Relaxed structures from a DFT study of B on Al's site in ScAl7N8 (Cm)

They can include metastable forms and reference structures, such as a clean host or a free molecule. Learned potentials proposed many of the starting structures, and made any amorphous part.

A periodic cell (Al27BN32Sc4, charge -3, atomic moments summing to 0.4 μB), relaxed in r2SCAN:
64
Lattice="-5.0116 6.3218 5.4805 5.0116 6.3218 -5.4805 -5.0257 6.3218 -5.484" pbc="T T T"
Al 0.019 11.004 -8.208
N -0.631 9.421 -7.444
Al -2.503 9.475 -7.354
Al -2.47 12.643 -7.303
N -0.551 12.643 -7.334
N 2.416 6.321 -5.479
Sc -0.055 9.312 -5.513
Al -4.961 9.444 -5.514
N -3.011 9.462 -5.489
N 2.012 9.454 -5.482
N -2.942 12.643 -5.489
Al -4.961 15.842 -5.514
N -3.011 15.824 -5.489
B -0.522 6.321 -5.217
Sc -5.099 12.643 -5.201
Al 2.604 7.908 -4.552
N -5.65 10.793 -4.575
N -0.58 11.09 -4.585
N -5.65 14.492 -4.575
N -0.674 7.621 -4.453
Al -2.583 7.843 -4.542
N -5.54 8.006 -4.487
Al -2.478 11.076 -4.545
Al -2.478 14.21 -4.545
N -5.54 17.279 -4.487
Al 0.018 11.064 -2.81
Al -5.035 11.312 -2.788
Al -5.035 13.974 -2.788
N -3.09 4.735 -2.702
Al 0.009 4.811 -2.694
N 1.931 4.76 -2.742
Al 0.009 7.831 -2.694
N -3.09 7.907 -2.703
N 1.931 7.882 -2.742
Al -4.992 7.959 -2.728
N -3.052 11.024 -2.731
N -3.052 14.261 -2.731
N -0.618 12.643 -2.093
N -5.643 9.543 -1.964
N -0.536 3.157 -1.875
Al -7.514 9.488 -1.873
N -0.536 9.485 -1.875
Al -7.393 12.643 -1.88
Al -2.517 12.643 -1.87
Al -2.462 3.152 -1.818
Al -2.491 6.321 -1.807
N -0.619 6.321 -1.841
Al -2.462 9.49 -1.818
N -5.518 12.643 -1.206
Sc -0.199 12.643 -0.08
Al -5.006 6.321 -0.007
N -3.068 6.321 0.01
N -2.999 9.509 -0.001
Sc -5.067 9.651 -0.033
N -8.107 12.643 -0.031
N -5.592 7.874 0.896
Al -7.595 11.121 0.938
Al -2.407 11.055 0.928
Al -2.45 4.728 0.964
Al -2.449 7.914 0.964
N -5.685 11.343 1.027
Al -4.994 7.9 2.671
N -3.117 4.71 2.754
N -3.117 7.932 2.754

A periodic cell (Al27BN32Sc4, charge -1, atomic moments summing to 0.5 μB), relaxed in r2SCAN:
64
Lattice="-5.0116 6.3218 5.4805 5.0116 6.3218 -5.4805 -5.0257 6.3218 -5.484" pbc="T T T"
Al 0.057 11.015 -8.164
N -0.611 9.475 -7.35
Al -2.486 9.494 -7.312
Al -2.425 12.638 -7.323
N -0.503 12.649 -7.321
Al -2.511 15.78 -7.333
N 2.421 6.315 -5.462
Al -4.972 9.529 -5.469
N -3.033 9.5 -5.468
N 2.141 9.491 -5.503
N -2.941 12.65 -5.492
N -3.021 15.781 -5.465
Al -4.973 15.762 -5.406
Sc 0.051 9.399 -5.347
N -0.685 7.531 -4.691
Al -2.565 7.853 -4.581
Al 2.619 7.924 -4.542
N -5.526 8.064 -4.488
N -5.574 11.025 -4.465
Al -2.456 11.086 -4.538
N -0.591 11.185 -4.541
Al -2.451 14.201 -4.53
N -5.583 14.265 -4.409
N -5.536 17.22 -4.427
Al 0.053 7.962 -2.898
Al 0.033 4.851 -2.813
Al 0.063 10.982 -2.794
N -3.044 4.731 -2.722
N 1.943 4.752 -2.743
Al -4.959 7.932 -2.737
N -3.055 7.931 -2.73
N 1.986 7.865 -2.738
Al -4.986 11.059 -2.673
N -3.077 11.056 -2.711
N -3.067 14.216 -2.708
Al -4.985 14.219 -2.616
N -0.601 6.391 -1.996
N -0.549 12.611 -2.039
N -0.491 3.207 -1.888
Al -2.476 6.341 -1.857
N -5.63 9.475 -1.918
Al -2.41 3.16 -1.837
Al -2.425 9.487 -1.8
Al -7.549 12.629 -1.792
Al -2.436 12.631 -1.833
N -0.535 9.467 -1.744
N -5.581 12.606 -1.568
Al -4.967 6.337 0.01
N -3.003 6.331 0.008
Sc 0.012 6.348 -0.038
N -2.944 9.478 0.028
Sc -5.015 9.552 -0.003
N -8.121 12.621 -0.01
B -5.552 12.605 0.026
Sc -0.211 12.621 -0.014
N -5.649 11.325 0.841
Al -2.437 4.729 0.942
Al -7.578 11.09 0.917
N -5.575 7.851 0.962
Al -2.441 7.911 0.963
Al -2.392 11.046 0.951
Al -4.949 7.882 2.725
N -3.03 4.741 2.751
N -3.045 7.895 2.768

A periodic cell (Al27BN32Sc4, charge +1, atomic moments summing to 0.8 μB), relaxed in r2SCAN:
64
Lattice="-5.0116 6.3218 5.4805 5.0116 6.3218 -5.4805 -5.0257 6.3218 -5.484" pbc="T T T"
Al 0.019 11.048 -8.227
N -0.618 9.495 -7.394
Al -2.513 9.483 -7.33
Al -2.431 12.642 -7.304
N -0.521 12.642 -7.317
N 1.77 6.32 -5.476
Sc -0.043 9.405 -5.468
Al -4.992 9.486 -5.453
N -3.001 9.459 -5.46
N 2.025 9.483 -5.49
Sc -5.028 12.642 -5.458
N -2.945 12.642 -5.479
Al -4.992 15.798 -5.453
N -3.002 15.825 -5.46
N -0.527 7.508 -4.588
Al -2.497 7.832 -4.563
Al 2.5 7.903 -4.553
N -5.646 7.989 -4.514
N -5.607 10.969 -4.459
Al -2.457 11.074 -4.535
N -0.564 11.125 -4.511
Al -2.456 14.211 -4.535
N -5.607 14.314 -4.459
N -5.646 17.294 -4.514
N -3.066 4.737 -2.756
N -3.066 7.904 -2.756
Al 0.054 4.809 -2.723
N 1.94 4.757 -2.727
Al 0.054 7.831 -2.724
Al -4.993 7.915 -2.746
N 1.94 7.883 -2.727
Al -4.975 11.045 -2.688
N -3.079 11.04 -2.732
Al 0.031 11.084 -2.732
Al -4.975 14.239 -2.688
N -3.079 14.244 -2.732
N -0.522 3.19 -1.856
N -0.637 6.32 -1.916
Al -7.525 9.48 -1.85
N -5.63 9.467 -1.913
N -0.523 9.45 -1.856
N -0.676 12.642 -1.942
Al -2.453 3.169 -1.837
Al -2.522 6.32 -1.835
Al -2.453 9.472 -1.837
Al -7.425 12.642 -1.795
Al -2.573 12.642 -1.842
N -5.466 12.642 -1.622
Al -4.973 6.32 0.014
N -3.024 6.32 0.016
N -2.987 9.479 -0.009
Sc -5.055 9.557 0.013
N -8.022 12.642 -0.021
B -4.901 12.642 -0.021
Sc -0.023 12.642 -0.02
Al -2.476 4.724 0.949
Al -2.476 7.916 0.949
Al -7.508 11.13 0.917
Al -2.511 11.059 0.928
N -5.539 11.454 0.893
N -5.575 7.837 0.97
Al -4.98 7.878 2.749
N -3.059 4.763 2.771
N -3.058 7.878 2.771

A periodic cell (Al27BN32Sc4), relaxed in r2SCAN:
64
Lattice="-5.0116 6.3218 5.4805 5.0116 6.3218 -5.4805 -5.0257 6.3218 -5.484" pbc="T T T"
Al 0.022 11.097 -8.232
N -0.627 9.517 -7.414
N -0.469 12.832 -7.418
Al -2.519 9.495 -7.315
Al -2.406 12.689 -7.336
N -3.042 9.492 -5.459
Sc -0.003 9.474 -5.471
N 2.087 9.463 -5.462
N -2.934 12.651 -5.509
Al -4.99 15.803 -5.481
N -3.014 15.802 -5.495
Sc -5.043 6.343 -5.436
Al 0.025 6.322 -5.438
N 2.001 6.342 -5.449
Al -4.988 9.468 -5.39
N -0.645 7.807 -4.488
Al -2.537 7.888 -4.521
Al 2.597 7.92 -4.482
N -5.61 10.984 -4.496
Al -2.458 11.09 -4.549
N -0.569 11.181 -4.524
Al -2.467 14.211 -4.539
N -5.597 14.314 -4.501
N -5.607 17.284 -4.509
N -5.523 7.987 -4.277
B -4.966 7.96 -2.761
N -3.084 4.72 -2.729
Al 0.018 4.761 -2.723
N 1.943 4.775 -2.714
N -3.3 7.928 -2.734
Al 0.003 7.882 -2.74
N 1.896 7.89 -2.727
Al -4.98 10.991 -2.749
N -3.076 11.06 -2.735
Al 0.027 11.083 -2.736
Al -4.994 14.244 -2.733
N -3.082 14.239 -2.724
N -0.689 6.332 -1.952
N -5.558 9.292 -2.043
Al -2.587 6.346 -1.86
Al -7.481 9.44 -1.877
N -0.616 12.645 -1.916
N -0.514 3.146 -1.781
Al -2.437 3.158 -1.815
Al -2.501 9.47 -1.84
N -0.57 9.474 -1.844
Al -7.459 12.632 -1.818
N -5.535 12.608 -1.818
Al -2.506 12.647 -1.837
N -3.039 6.329 0.015
Sc 0.002 6.322 -0.024
Al -4.985 6.369 -0.018
Sc -5.032 9.454 -0.045
N -2.962 9.483 0.001
N -7.987 12.634 0
Al -2.466 4.734 0.941
Al -2.459 7.92 0.944
Al -2.469 11.046 0.946
Al -7.478 11.073 0.938
N -5.594 7.821 1.003
N -5.588 11.133 0.981
N -3.058 4.734 2.763
Al -4.97 7.883 2.76
N -3.057 7.888 2.764

A periodic cell (Al27BN32Sc4, charge +2), relaxed in r2SCAN:
64
Lattice="-5.0116 6.3218 5.4805 5.0116 6.3218 -5.4805 -5.0257 6.3218 -5.484" pbc="T T T"
Al 0.057 11.036 -8.236
N -0.617 9.498 -7.405
N -0.427 12.77 -7.39
Al -2.632 15.738 -7.403
Al -2.505 9.474 -7.317
Al -2.41 12.651 -7.327
N -3.042 6.316 -5.456
Sc -0.016 9.482 -5.462
N -2.902 12.646 -5.5
Al -4.977 15.829 -5.483
N -2.965 15.79 -5.528
Al 0.048 6.293 -5.447
N 2.049 6.358 -5.426
N -3.029 9.478 -5.437
N 2.085 9.468 -5.442
Al -4.936 9.604 -5.416
Sc -5.112 6.465 -5.343
N -0.627 7.776 -4.504
Al -2.503 7.868 -4.521
N -5.606 11.069 -4.542
Al -2.438 11.092 -4.538
N -0.563 11.186 -4.486
Al -2.444 14.205 -4.531
N -5.602 14.356 -4.503
N -5.588 17.335 -4.53
Al 2.442 7.945 -4.435
N -5.611 8.319 -3.876
Al -4.943 11.081 -2.846
N -3.062 4.677 -2.736
Al 0.037 4.718 -2.747
N 1.961 4.748 -2.717
N -3.247 7.845 -2.696
Al -0.04 7.842 -2.74
N 1.834 7.836 -2.695
N -3.068 11.042 -2.719
Al 0.027 11.089 -2.703
Al -4.99 14.235 -2.735
N -3.07 14.214 -2.724
B -4.804 7.708 -2.627
N -5.634 9.119 -2.514
N -0.675 6.277 -1.971
Al -2.432 3.128 -1.804
Al -2.54 6.265 -1.829
Al -2.474 9.456 -1.829
N -0.559 9.457 -1.84
Al -7.485 12.623 -1.804
N -5.544 12.572 -1.809
Al -2.483 12.643 -1.823
N -0.584 12.653 -1.846
N -0.506 3.12 -1.75
Sc -5.096 9.425 -0.191
Sc 0.029 6.393 -0.06
Al -4.949 6.347 0.028
N -3.029 6.327 0.02
N -3.025 9.482 -0.02
Al -2.465 4.759 0.937
Al -2.472 7.926 0.944
Al -2.477 11.027 0.943
Al -7.476 11.064 0.932
N -5.566 11.069 0.933
N -5.558 7.858 0.983
N -3.059 4.728 2.757
Al -4.945 7.884 2.768
N -3.046 7.877 2.768

A periodic cell (Al27BN32Sc4, charge -2), relaxed in r2SCAN:
64
Lattice="-5.0116 6.3218 5.4805 5.0116 6.3218 -5.4805 -5.0257 6.3218 -5.484" pbc="T T T"
Al -0.006 11.119 -7.97
N -0.632 13.116 -7.578
N -0.689 9.329 -7.491
Al -2.479 12.697 -7.352
Al -2.522 9.455 -7.334
Al -2.603 15.789 -7.34
Sc -0.034 9.689 -5.589
Al -0.019 12.465 -5.635
N -2.95 6.323 -5.467
Al 0.032 6.314 -5.463
N -3.062 9.484 -5.47
N 2.065 9.497 -5.497
N -2.947 12.628 -5.504
N -3.013 15.786 -5.459
N 1.99 6.313 -5.44
Al -5.006 9.492 -5.431
Al -4.98 15.819 -5.381
Sc -5.028 6.364 -5.292
N -0.537 7.845 -4.582
Al -2.416 7.91 -4.53
Al 2.437 7.944 -4.524
N -5.614 10.989 -4.51
Al -2.479 11.071 -4.504
Al -2.445 14.173 -4.54
N -5.594 14.285 -4.509
N -5.594 17.292 -4.392
N -5.672 8.087 -4.331
N -0.656 11.163 -4.289
N -3.05 4.727 -2.751
Al 0.032 4.721 -2.763
Al -0.102 7.907 -2.765
B -5.52 8.076 -2.834
Al -5.005 10.997 -2.761
N 1.939 4.747 -2.72
N -2.836 7.942 -2.74
N 1.808 7.917 -2.737
N -3.11 11.047 -2.684
Al -4.987 14.165 -2.746
N -3.066 14.202 -2.724
Al 0.025 11.096 -2.622
N -5.705 9.372 -2.084
N -0.605 6.275 -1.976
Al -2.509 6.341 -1.871
N -0.526 3.126 -1.817
Al -2.453 3.167 -1.838
Al -2.417 9.467 -1.816
Al -7.468 12.638 -1.813
N -5.552 12.566 -1.829
Al -2.492 12.628 -1.804
N -0.604 12.664 -1.787
N -0.499 9.506 -1.727
Sc -5.032 9.363 -0.101
N -2.988 6.335 -0.001
Sc -0.007 6.32 -0.048
N -2.959 9.477 0.015
Al -2.481 4.749 0.926
Al -2.465 7.899 0.941
Al -7.462 11.066 0.942
N -5.566 11.084 0.931
N -5.583 7.732 0.964
Al -2.45 11.029 0.967
Al -4.994 7.838 2.742
N -3.097 7.859 2.75
N -3.076 4.763 2.764

A periodic cell (Al27BN32Sc4, charge -1, atomic moments summing to 0.5 μB), relaxed in r2SCAN:
64
Lattice="-5.0116 6.3218 5.4805 5.0116 6.3218 -5.4805 -5.0257 6.3218 -5.484" pbc="T T T"
Al -0.007 10.982 -8.181
N -0.641 9.383 -7.426
Al -2.516 9.47 -7.335
Al -2.386 12.592 -7.281
N -0.571 12.371 -7.155
N -2.963 6.316 -5.467
Al 0.03 6.305 -5.454
N -3.009 9.504 -5.485
Sc -0.034 9.5 -5.484
N 2.057 9.465 -5.451
N -2.992 12.635 -5.46
Al -4.991 15.788 -5.452
N -3.012 15.785 -5.481
N 2.004 6.33 -5.439
Sc -5.048 6.351 -5.365
Al -4.951 9.521 -5.405
Al -0.008 12.596 -5.431
Al -2.494 7.906 -4.552
N -0.603 7.807 -4.503
Al 2.588 7.919 -4.468
N -5.632 11.028 -4.525
Al -2.457 11.088 -4.52
Al -2.476 14.185 -4.526
N -5.612 14.295 -4.499
N -5.618 17.255 -4.481
N -0.583 11.13 -4.4
N -5.531 8.065 -4.34
B -4.785 8.539 -3.091
N -3.278 8.013 -2.79
Al -4.949 11.014 -2.788
N -3.098 4.693 -2.738
Al -0.015 4.749 -2.747
N 1.895 4.734 -2.725
N 1.928 7.845 -2.697
Al 0.015 7.869 -2.743
N -3.052 11.08 -2.707
Al 0.037 11.066 -2.666
Al -4.986 14.181 -2.739
N -3.073 14.225 -2.707
N -5.559 9.376 -2.065
N -0.744 6.332 -1.994
Al -2.678 6.349 -1.871
Al -7.477 9.419 -1.869
N -0.598 12.644 -1.854
Al -2.444 3.153 -1.802
N -0.528 3.153 -1.788
Al -2.47 9.493 -1.829
N -0.544 9.45 -1.807
Al -7.459 12.616 -1.811
N -5.537 12.587 -1.825
Al -2.483 12.649 -1.813
Sc -0.039 6.334 -0.068
Sc -5.049 9.41 -0.067
N -3.065 6.325 0.024
N -2.967 9.467 -0.001
Al -2.479 4.737 0.944
Al -2.477 7.903 0.947
Al -7.48 11.063 0.94
N -5.61 7.785 1.023
Al -2.479 11.027 0.957
N -5.595 11.113 0.952
N -3.056 4.718 2.778
Al -4.98 7.872 2.779
N -3.075 7.863 2.766

A periodic cell (Al27BN32Sc4, charge +1, atomic moments summing to 0.7 μB), relaxed in r2SCAN:
64
Lattice="-5.0116 6.3218 5.4805 5.0116 6.3218 -5.4805 -5.0257 6.3218 -5.484" pbc="T T T"
Al 0.038 11.09 -8.269
N -0.507 12.879 -7.468
N -0.611 9.518 -7.439
Al -2.551 15.767 -7.354
Al -2.501 9.472 -7.335
Al -2.472 12.655 -7.346
Sc -5.029 6.333 -5.459
N -3.03 9.462 -5.474
Sc 0.025 9.481 -5.505
N 2.103 9.455 -5.489
Sc -4.993 12.629 -5.495
N -2.911 12.633 -5.513
Al -4.957 15.791 -5.477
N -2.999 15.789 -5.493
Al -4.982 9.457 -5.405
Al -2.432 7.867 -4.614
Al -2.443 11.064 -4.562
N -0.555 7.789 -4.532
Al 2.52 7.893 -4.532
N -5.595 10.957 -4.508
N -0.556 11.179 -4.548
Al -2.447 14.201 -4.547
N -5.584 14.305 -4.514
N -5.587 17.281 -4.536
N -5.582 7.964 -4.273
B -5.477 7.93 -2.777
Al 0.014 7.866 -2.756
Al -4.973 10.969 -2.772
Al 0.057 11.088 -2.763
N -3.07 4.709 -2.739
Al 0.052 4.719 -2.742
N 1.967 4.743 -2.737
N -2.77 7.897 -2.744
N 1.905 7.874 -2.746
N -3.065 11.024 -2.746
Al -4.978 14.23 -2.747
N -3.069 14.219 -2.742
N -5.619 9.252 -2.068
N -0.602 6.292 -1.951
Al -2.494 12.628 -1.862
N -0.604 12.63 -1.935
Al -2.421 3.132 -1.838
N -0.499 3.119 -1.792
Al -2.482 6.258 -1.831
Al -2.386 9.515 -1.815
N -0.483 9.481 -1.849
Al -7.44 12.617 -1.842
N -5.519 12.579 -1.836
Sc -5.017 9.437 -0.073
N -3.027 6.309 -0.006
Al -4.972 6.373 -0.027
N -2.942 9.465 -0.016
N -7.966 12.618 -0.019
Al -4.952 12.608 0.011
N -2.993 12.63 0.001
Al -2.449 4.716 0.927
Al -2.442 7.902 0.93
Al -2.449 11.028 0.925
Al -7.457 11.059 0.926
N -5.573 7.821 0.986
N -5.569 11.109 0.965
N -3.042 4.731 2.739
Al -4.951 7.867 2.746
N -3.04 7.871 2.746

A periodic cell (Al27BN32Sc4, charge -1, atomic moments summing to 0.5 μB), relaxed in r2SCAN:
64
Lattice="-5.0116 6.3218 5.4805 5.0116 6.3218 -5.4805 -5.0257 6.3218 -5.484" pbc="T T T"
Sc -0.03 12.658 -10.857
Al 0.023 11.085 -8.09
N -0.694 9.416 -7.466
N -0.514 12.925 -7.47
Al -2.492 15.765 -7.357
Al -2.55 9.472 -7.326
Al -2.429 12.703 -7.345
Al 0.026 12.557 -5.557
N -2.971 6.32 -5.476
N -3.068 9.5 -5.467
N 2.101 9.463 -5.471
Sc -0.003 9.61 -5.549
N -2.955 12.64 -5.513
N -3.014 15.791 -5.489
Al 0.014 6.342 -5.441
N 1.993 6.335 -5.436
Al -5.006 9.476 -5.412
Al -4.996 15.806 -5.439
N -0.634 7.849 -4.515
Al -2.52 7.911 -4.53
Al 2.568 7.929 -4.488
N -5.618 10.987 -4.5
Al -2.49 11.086 -4.522
Al -2.461 14.189 -4.543
N -5.601 14.294 -4.51
N -0.642 11.182 -4.397
N -5.602 17.277 -4.439
N -5.55 8.018 -4.297
N -3.065 4.717 -2.753
Al -0.02 7.905 -2.762
B -5.015 7.988 -2.777
Al 0.003 4.762 -2.744
N 1.925 4.773 -2.709
N -3.296 7.943 -2.745
N 1.87 7.904 -2.733
Al -5 10.998 -2.747
N -3.105 11.06 -2.707
Al 0.007 11.077 -2.683
Al -5.005 14.207 -2.741
N -3.086 14.223 -2.727
N -0.7 6.339 -1.982
N -5.585 9.321 -2.047
Al -2.604 6.343 -1.867
N -0.625 12.648 -1.857
N -0.526 3.143 -1.809
Al -2.449 3.162 -1.825
Al -2.509 9.471 -1.828
N -0.579 9.469 -1.798
Al -7.476 12.633 -1.819
N -5.556 12.595 -1.818
Al -2.513 12.642 -1.817
Sc -0.022 6.319 -0.052
Sc -5.04 9.413 -0.05
N -3.014 6.336 0.014
N -2.969 9.483 0.015
Al -2.478 4.737 0.932
Al -2.468 7.912 0.947
Al -7.477 11.07 0.93
N -5.594 7.76 0.977
Al -2.463 11.041 0.964
N -5.586 11.127 0.954
Al -4.997 7.855 2.746
N -3.073 4.735 2.765
N -3.094 7.869 2.754

A periodic cell (Al27BN32Sc4, charge -2), relaxed in r2SCAN:
64
Lattice="-5.0116 6.3218 5.4805 5.0116 6.3218 -5.4805 -5.0257 6.3218 -5.484" pbc="T T T"
Al -0.004 11.099 -7.993
N -0.451 13.072 -7.565
N -0.654 9.309 -7.506
Al -2.334 12.682 -7.351
Al -2.488 9.474 -7.346
Sc -0.012 9.67 -5.595
Al -0.007 12.474 -5.632
N -2.937 6.324 -5.481
Al 0.041 6.346 -5.454
N -3.027 9.511 -5.487
N 2.103 9.481 -5.489
N -2.911 12.648 -5.523
N -2.986 15.793 -5.489
N 2.02 6.338 -5.442
Al -4.966 9.501 -5.449
Al -4.972 15.798 -5.415
Sc -5.008 6.341 -5.324
Al -2.423 14.186 -4.551
Al -2.473 7.924 -4.548
N -0.596 7.859 -4.532
Al 2.582 7.949 -4.506
N -5.587 11.005 -4.523
Al -2.425 11.094 -4.535
N -5.576 14.262 -4.532
N -5.585 17.267 -4.414
N -5.532 8.074 -4.348
N -0.601 11.166 -4.299
N -3.055 4.721 -2.756
Al 0.03 4.763 -2.768
Al 0.015 7.914 -2.777
B -4.999 8.046 -2.818
N -3.24 7.98 -2.777
Al -4.966 11.01 -2.766
Al -4.958 14.154 -2.767
N 1.948 4.768 -2.729
N 1.907 7.901 -2.738
N -3.072 11.07 -2.716
N -3.039 14.208 -2.737
Al 0.055 11.074 -2.63
N -5.56 9.366 -2.069
N -0.677 6.342 -2.013
Al -2.593 6.357 -1.888
Al -7.471 9.446 -1.882
N -0.507 3.149 -1.834
Al -2.434 3.168 -1.84
Al -2.468 9.48 -1.839
N -0.539 9.463 -1.77
Al -7.441 12.638 -1.824
N -5.524 12.577 -1.827
Al -2.464 12.638 -1.816
N -0.577 12.657 -1.81
Sc 0.024 6.32 -0.092
Sc -5.014 9.393 -0.074
N -2.997 6.328 -0.011
N -2.942 9.478 0.003
Al -2.456 4.748 0.919
Al -2.451 7.893 0.93
Al -7.452 11.071 0.933
N -5.558 11.119 0.934
N -5.566 7.74 0.961
Al -2.439 11.037 0.956
Al -4.971 7.844 2.734
N -3.073 7.865 2.741
N -3.033 4.739 2.768

A periodic cell (Al55BN64Sc8), relaxed in r2SCAN:
128
Lattice="-10.0372 -6.3218 -0.0035 10.0372 -6.3218 0.0035 0.0141 -6.3218 10.9645" pbc="T T T"
Sc -0.026 -12.62 0.043
Sc -5.006 -9.486 0
N -2.921 -9.499 0.015
N 1.982 -9.474 0.019
Sc 4.987 -9.491 0.005
Al -5.012 -6.315 0.034
N -3.051 -6.318 0.021
Sc -0.009 -6.322 0.002
N 2.06 -6.319 0.002
Al 5.065 -6.311 0.034
N 7.031 -6.303 0.032
N -2.973 -3.162 0.002
Al 0.028 -3.16 0.029
N 1.978 -3.159 0.018
Al 0.036 -9.496 0.088
Al -7.491 -7.887 0.941
Al -2.472 -7.912 0.949
Al 2.556 -7.879 0.947
Al 7.564 -7.918 0.949
Al 2.544 -4.751 0.946
Al -2.473 -4.724 0.948
Al 2.483 -11.075 0.964
Al -2.425 -11.044 1.002
N -0.594 -7.994 0.995
N -5.603 -7.814 0.986
N 4.443 -7.801 0.99
N -5.657 -4.835 1.005
N 4.425 -4.83 0.987
N -0.592 -4.648 0.993
N -0.592 -1.674 0.98
N -0.504 -10.978 1.197
Al 0.028 -14.184 2.731
B 0.052 -11 2.722
Al 0.038 -7.979 2.737
N -8.11 -7.911 2.748
Al -4.996 -4.756 2.745
N -3.117 -11.074 2.756
N 1.729 -11.034 2.75
Al -5 -7.878 2.751
N -3.071 -7.9 2.768
N 1.937 -7.913 2.753
Al 5.043 -7.88 2.755
N 6.964 -7.872 2.766
N -3.084 -4.754 2.762
Al 5.027 -4.753 2.751
Al 0.022 -4.719 2.753
N 1.928 -4.723 2.759
N -0.548 -9.667 3.451
N -5.696 -6.303 3.529
N 4.379 -6.321 3.55
N -0.626 -3.125 3.543
Al -2.405 -12.597 3.634
Al 2.435 -12.617 3.627
N -0.47 -12.465 3.561
Al -2.473 -9.524 3.615
Al 2.522 -9.494 3.649
Al 7.526 -9.47 3.646
Al 2.496 -6.319 3.645
Al -7.467 -9.473 3.654
N -5.552 -9.473 3.662
N 4.461 -9.491 3.655
N -0.522 -6.356 3.664
Al -2.438 -6.327 3.662
Sc -0.013 -9.507 5.436
N -2.924 -12.636 5.465
Al 0.037 -12.6 5.473
N 1.984 -12.635 5.497
Sc 4.994 -12.636 5.468
N -7.972 -9.478 5.48
Al -4.969 -9.476 5.499
N -3 -9.482 5.48
N 2.057 -9.48 5.485
Al 5.038 -9.481 5.508
N 6.998 -9.48 5.498
Sc 10.035 -9.48 5.484
N -2.963 -6.32 5.48
Al 0.038 -6.328 5.517
N 1.986 -6.318 5.502
Sc 5.032 -6.321 5.475
Al -2.46 -14.204 6.419
Al 2.553 -14.233 6.425
N -0.573 -14.111 6.447
Al -2.451 -11.074 6.428
Al 7.566 -11.077 6.429
Al -7.473 -11.045 6.419
Al 2.547 -11.044 6.432
Al -2.459 -7.885 6.424
Al 2.55 -7.914 6.428
N -0.571 -11.144 6.479
N -5.585 -10.966 6.461
N 4.433 -10.967 6.476
N -5.594 -7.991 6.466
N 4.438 -7.989 6.471
N -0.575 -7.822 6.462
N -0.585 -4.836 6.472
Al -4.983 -14.24 8.23
N -3.068 -14.243 8.238
Al 0.036 -14.204 8.228
N 1.945 -14.206 8.239
Al -9.994 -11.087 8.229
N -8.087 -11.076 8.23
Al 0.038 -11.08 8.237
N 1.948 -11.076 8.245
Al -4.984 -11.042 8.227
N -3.074 -11.048 8.236
Al 5.057 -11.042 8.234
N 6.966 -11.048 8.243
Al -4.98 -7.917 8.229
N -3.069 -7.912 8.238
Al 0.036 -7.888 8.233
N 1.945 -7.889 8.24
N -0.626 -12.646 9.031
N -5.643 -9.479 9.025
N 4.404 -9.48 9.036
N -0.61 -6.319 9.046
Al -2.422 -15.811 9.147
Al 2.508 -15.802 9.123
Al -7.458 -12.643 9.138
N -5.538 -12.639 9.145
Al -2.51 -12.643 9.125
Al 2.59 -12.642 9.145
Al 7.543 -12.639 9.131
Al -2.436 -9.481 9.142
Al 2.517 -9.481 9.13
N -0.504 -15.82 9.173
N 4.511 -12.641 9.151
N -0.52 -9.484 9.15
N -7.979 -12.647 10.959
